Relaxed surfaces of Cu2CdGeTe4 (Pmn21)

Miller indices refer to the conventional cell with roughly a = 8.7 Å, b = 7.3 Å, c = 7.1 Å. A slab's termination, or an adsorbate's site, needn't be the most stable one. Unless it was free, the lattice is the bulk crystal's, which may come from another functional.

A (010) slab (2 Cd, 4 Cu, 2 Ge and 8 Te atoms), relaxed in RPBE with the first 8 atoms held:
16
Lattice="7.2739 0 0 0 8.9172 0 0 0 19.6555" pbc="T T F"
Te 1.014 2.154 5.912
Te 1.014 6.763 5.912
Cu 3.41 2.23 6.742
Cu 3.41 6.688 6.742
Te 4.667 0 6.829
Ge 0.095 0 7.184
Te 4.507 4.459 7.399
Cd 0.189 4.459 7.524
Cd 3.832 0.004 9.635
Te 0.872 8.912 9.758
Ge 3.733 4.458 9.973
Te 1.033 4.452 10.333
Cu 7.049 2.222 10.414
Cu 7.05 6.681 10.411
Te 4.655 2.309 11.246
Te 4.652 6.61 11.243
